Relaxed surfaces of TiCo3GaFeScAl (R3m)

Miller indices refer to the conventional cell with roughly a = 4.1 Å, c = 20.3 Å. A slab's termination, or an adsorbate's site, needn't be the most stable one. Unless it was free, the lattice is the bulk crystal's, which may come from another functional.

A (0001) slab (4 Al, 12 Co, 4 Fe, 4 Ga, 4 Sc and 4 Ti atoms), relaxed in r2SCAN with the first 12 atoms held:
32
Lattice="4.2133 0 0 0 7.1735 0 0 0 27.7927" pbc="T T F"
Al 0 1.77 11.698
Al 2.107 5.357 11.698
Co 2.107 2.944 12.453
Co 0 6.531 12.453
Sc 2.107 0.531 13.461
Sc 0 4.118 13.461
Co 0 1.708 14.332
Co 2.107 5.294 14.332
Ga 2.107 2.889 15.112
Ga 0 6.475 15.112
Co 2.107 0.457 16.064
Co 0 4.044 16.064
Co 2.107 3.041 7.607
Co 0 6.628 7.607
Ga 2.107 0.655 8.261
Ga 0 4.242 8.261
Co 0 1.865 9.05
Co 2.107 5.452 9.05
Ti 2.107 3.03 9.975
Ti 0 6.617 9.975
Fe 2.107 0.609 10.828
Fe 0 4.196 10.828
Ti 0 1.642 16.822
Ti 2.107 5.228 16.822
Fe 2.107 2.804 17.713
Fe 0 6.391 17.713
Al 2.107 0.409 18.524
Al 0 3.996 18.524
Co 0 1.598 19.194
Co 2.107 5.185 19.194
Sc 2.107 2.767 20.278
Sc 0 6.354 20.278

A (0001) slab (4 Al, 12 Co, 4 Fe, 4 Ga, 4 Sc and 4 Ti atoms), relaxed in r2SCAN with the first 12 atoms held:
32
Lattice="4.2133 0 0 0 7.1735 0 0 0 27.6563" pbc="T T F"
Fe 0 1.991 11.682
Fe 2.107 5.578 11.682
Al 2.107 3.155 12.569
Al 0 6.742 12.569
Co 2.107 0.742 13.324
Co 0 4.329 13.324
Sc 0 1.916 14.332
Sc 2.107 5.503 14.332
Co 2.107 3.092 15.204
Co 0 6.679 15.204
Ga 2.107 0.686 15.984
Ga 0 4.273 15.984
Sc 2.107 3.273 7.416
Sc 0 6.859 7.416
Co 2.107 0.874 8.463
Co 0 4.461 8.463
Ga 0 2.064 9.081
Ga 2.107 5.651 9.081
Co 2.107 3.234 10.014
Co 0 6.821 10.014
Ti 2.107 0.823 10.835
Ti 0 4.41 10.835
Co 0 1.844 16.92
Co 2.107 5.431 16.92
Ti 2.107 3.036 17.654
Ti 0 6.622 17.654
Fe 2.107 0.583 18.721
Fe 0 4.17 18.721
Al 0 1.805 19.429
Al 2.107 5.392 19.429
Co 2.107 3.01 19.987
Co 0 6.597 19.987

A (01-15) slab (8 Al, 24 Co, 8 Fe, 8 Ga, 8 Sc and 8 Ti atoms), relaxed in r2SCAN with the first 24 atoms held:
64
Lattice="8.3193 0 0 -2.1529 9.2301 0 0 0 25.3997" pbc="T T F"
Ga 1.913 1.442 10.843
Ga 6.073 1.442 10.843
Co 3.988 0.049 11.232
Co 8.147 0.049 11.232
Sc -0.247 7.816 11.561
Sc 3.913 7.816 11.561
Co 1.834 6.25 11.8
Co 5.993 6.25 11.8
Al -0.245 4.873 12.208
Al 3.914 4.873 12.208
Fe 1.844 3.393 12.532
Fe 6.004 3.393 12.532
Ti -0.229 1.929 12.868
Ti 3.931 1.929 12.868
Co 1.843 0.551 13.268
Co 6.002 0.551 13.268
Ga 1.786 8.252 13.552
Ga 5.946 8.252 13.552
Co -0.299 6.858 13.94
Co 3.86 6.858 13.94
Sc 1.779 5.395 14.27
Sc 5.939 5.395 14.27
Co -0.3 3.829 14.509
Co 3.86 3.829 14.509
Ti -0.164 6.679 7.674
Ti 3.996 6.679 7.674
Ga -0.158 3.854 8.129
Ga 4.002 3.854 8.129
Co 1.898 5.234 8.081
Co 6.058 5.234 8.081
Co 1.934 2.666 8.6
Co 6.094 2.666 8.6
Sc -0.123 0.951 8.657
Sc 4.036 0.951 8.657
Co -0.19 8.641 9.192
Co 3.97 8.641 9.192
Al 1.893 7.315 9.502
Al 6.053 7.315 9.502
Fe -0.171 5.823 9.791
Fe 3.988 5.823 9.791
Ti 1.89 4.328 10.254
Ti 6.05 4.328 10.254
Co -0.183 2.919 10.564
Co 3.977 2.919 10.564
Al 1.791 2.483 14.952
Al 5.951 2.483 14.952
Fe 3.869 1.01 15.226
Fe 8.029 1.01 15.226
Ti -0.34 8.719 15.509
Ti 3.819 8.719 15.509
Co 1.684 7.27 16.127
Co 5.843 7.27 16.127
Ga -0.346 5.818 16.225
Ga 3.814 5.818 16.225
Co 1.739 4.523 16.557
Co 5.898 4.523 16.557
Co 1.8 1.241 17.113
Co 5.96 1.241 17.113
Sc -0.309 3.003 17.114
Sc 3.851 3.003 17.114
Al 3.9 0.07 17.546
Al 8.06 0.07 17.546
Fe -0.326 7.836 17.761
Fe 3.834 7.836 17.761

A (10-11) slab (6 Al, 18 Co, 6 Fe, 6 Ga, 6 Sc and 6 Ti atoms), relaxed in r2SCAN with the first 20 atoms held:
48
Lattice="7.2258 0 0 -2.1861 8.0269 0 0 0 25.1969" pbc="T T F"
Sc 3.64 3.327 10.574
Sc 2.547 7.34 10.574
Fe 1.139 2.578 11.036
Fe 0.046 6.592 11.036
Ga 5.932 1.844 11.489
Ga 4.839 5.858 11.489
Co 3.415 1.11 11.942
Co 2.322 5.123 11.942
Ti 1.05 0.391 12.385
Ti -0.043 4.405 12.385
Co 4.829 3.705 12.816
Co 3.736 7.718 12.816
Al 2.339 2.971 13.269
Al 1.246 6.985 13.269
Co -0.036 2.26 13.707
Co -1.129 6.273 13.707
Sc 4.733 1.525 14.161
Sc 3.64 5.539 14.161
Fe 2.232 0.776 14.622
Fe 1.139 4.79 14.622
Fe 3.611 1.169 7.387
Fe 2.518 5.183 7.387
Ga 4.801 3.663 8
Ga 3.708 7.676 8
Co 2.471 2.943 8.374
Co 1.378 6.957 8.374
Ti 0.082 2.22 8.903
Ti -1.011 6.233 8.903
Co 4.904 1.544 9.205
Co 3.811 5.557 9.205
Al 2.334 0.749 9.721
Al 1.241 4.762 9.721
Co 7.207 0.048 10.094
Co 6.114 4.061 10.094
Ga 7.003 0.039 15.077
Ga 5.91 4.052 15.076
Co 3.45 3.319 15.554
Co 2.357 7.332 15.554
Ti 1.031 2.615 15.959
Ti -0.062 6.629 15.959
Co 5.863 1.884 16.471
Co 4.77 5.898 16.471
Al 3.409 1.149 16.795
Al 2.316 5.163 16.795
Co 0.996 0.467 17.195
Co -0.097 4.481 17.195
Sc 4.633 3.682 17.771
Sc 3.54 7.696 17.771

A (11-20) slab (6 Al, 18 Co, 6 Fe, 6 Ga, 6 Sc and 6 Ti atoms), relaxed in r2SCAN:
48
Lattice="7.1735 0 0 2.202 6.8821 0 0 0 25.4332" pbc="T T F"
Sc 4.677 3.49 7.311
Fe 4.682 0.74 7.425
Al 2.31 1.709 7.472
Co 7.159 2.525 7.46
Co 2.174 4.276 7.465
Ga 7.042 5.131 7.476
Co 4.665 6.118 7.587
Ti 2.235 6.823 7.577
Al 5.928 1.734 9.527
Co 3.539 2.5 9.507
Co 5.839 4.32 9.518
Ga 3.456 5.097 9.538
Fe 1.155 0.795 9.56
Sc 8.269 3.47 9.58
Co 8.211 6.091 9.567
Ti 5.799 6.841 9.596
Fe 4.777 0.822 11.659
Al 2.35 1.707 11.661
Co 7.111 2.459 11.663
Sc 4.692 3.469 11.658
Co 2.28 4.345 11.667
Ga 7.042 5.121 11.669
Co 4.622 6.078 11.669
Ti 2.219 6.837 11.677
Fe 1.19 0.822 13.774
Al 5.937 1.707 13.773
Co 3.524 2.459 13.77
Sc 8.279 3.469 13.775
Co 5.867 4.345 13.766
Ga 3.456 5.121 13.765
Co 8.209 6.078 13.765
Ti 5.805 6.837 13.756
Ti 2.212 6.842 15.837
Fe 4.741 0.796 15.874
Al 2.341 1.735 15.906
Co 7.126 2.5 15.926
Sc 4.682 3.47 15.853
Co 2.252 4.32 15.915
Ga 7.043 5.097 15.895
Co 4.625 6.091 15.866
Co 8.252 6.118 17.846
Ti 5.821 6.823 17.856
Fe 1.095 0.74 18.007
Al 5.897 1.709 17.961
Co 3.572 2.525 17.973
Co 5.761 4.276 17.968
Ga 3.455 5.131 17.958
Sc 8.264 3.49 18.122

A (01-18) slab (6 Al, 18 Co, 6 Fe, 6 Ga, 6 Sc and 6 Ti atoms, net moment 0.8 μB), relaxed in r2SCAN with the first 16 atoms held:
48
Lattice="4.2133 0 0 0 11.6303 0 0 0 25.6495" pbc="T T F"
Al 0 2.888 11.746
Co 2.107 7.21 11.695
Co 2.107 10.118 11.708
Sc 0 11.582 11.714
Co 2.107 1.495 11.832
Fe 2.107 4.351 11.773
Ti 0 5.805 11.782
Ga 0 8.705 11.778
Co 0 4.319 13.817
Co 0 7.227 13.83
Sc 2.107 8.691 13.837
Fe 0 1.46 13.896
Ti 2.107 2.914 13.905
Ga 2.107 5.813 13.9
Al 2.107 11.627 13.869
Co 0 10.234 13.955
Sc 0 5.693 7.322
Co 2.107 1.395 7.541
Ga 0 2.808 7.541
Co 2.107 4.145 7.543
Fe 2.107 10.084 7.465
Al 0 8.687 7.559
Co 2.107 7.378 7.683
Ti 0 11.595 7.656
Co 0 1.366 9.603
Sc 2.107 2.842 9.631
Al 2.107 5.765 9.572
Fe 0 7.223 9.625
Co 0 10.119 9.59
Co 0 4.4 9.66
Ti 2.107 8.699 9.679
Ga 2.107 11.586 9.653
Ti 0 0.037 15.967
Co 2.107 1.448 15.958
Co 2.107 4.298 16.003
Sc 0 5.797 15.954
Al 0 8.73 15.983
Fe 2.107 10.189 16.003
Ga 0 2.908 16.089
Co 2.107 7.336 16.06
Co 0 1.264 18.012
Ti 2.107 8.82 18.006
Co 0 10.253 17.971
Co 0 4.511 18.095
Al 2.107 5.852 18.086
Ga 2.107 11.627 18.109
Sc 2.107 2.888 18.235
Fe 0 7.289 18.247
